Relaxed crystal structures

Fe4N3 (Pm-3m), relaxed in r2SCAN:
{"group": "Pm-3m", "cell": {"a": 4.059}, "sites": [["Fe", "1a", 0, 0, 0], ["Fe", "3c", 0, 0.5, 0.5], ["N", "3d", 0.5, 0, 0]]}

Fe3GeN (P-4m2), relaxed in r2SCAN:
{"group": "P-4m2", "cell": {"a": 3.812, "c": 3.953}, "sites": [["Fe", "1a", 0, 0, 0], ["Fe", "2g", 0, 0.5, 0.4107], ["Ge", "1b", 0.5, 0.5, 0], ["N", "1d", 0, 0, 0.5]]}

MnFe3N (Pm-3m), relaxed in r2SCAN:
{"group": "Pm-3m", "cell": {"a": 3.828}, "sites": [["Fe", "3c", 0, 0.5, 0.5], ["Mn", "1a", 0, 0, 0], ["N", "1b", 0.5, 0.5, 0.5]]}

Fe3ZrN4 (Pm-3m), relaxed in r2SCAN:
{"group": "Pm-3m", "cell": {"a": 4.351}, "sites": [["Zr", "1a", 0, 0, 0], ["Fe", "3c", 0, 0.5, 0.5], ["N", "1b", 0.5, 0.5, 0.5], ["N", "3d", 0.5, 0, 0]]}

Fe3NbN4 (Pm-3m), relaxed in r2SCAN:
{"group": "Pm-3m", "cell": {"a": 4.276}, "sites": [["Nb", "1a", 0, 0, 0], ["Fe", "3c", 0, 0.5, 0.5], ["N", "1b", 0.5, 0.5, 0.5], ["N", "3d", 0.5, 0, 0]]}

Fe3WN4 (Pm-3m), relaxed in r2SCAN:
{"group": "Pm-3m", "cell": {"a": 4.23}, "sites": [["W", "1a", 0, 0, 0], ["Fe", "3c", 0, 0.5, 0.5], ["N", "1b", 0.5, 0.5, 0.5], ["N", "3d", 0.5, 0, 0]]}

Fe3MoN4 (Pm-3m), relaxed in r2SCAN:
{"group": "Pm-3m", "cell": {"a": 4.23}, "sites": [["Mo", "1a", 0, 0, 0], ["Fe", "3c", 0, 0.5, 0.5], ["N", "1b", 0.5, 0.5, 0.5], ["N", "3d", 0.5, 0, 0]]}
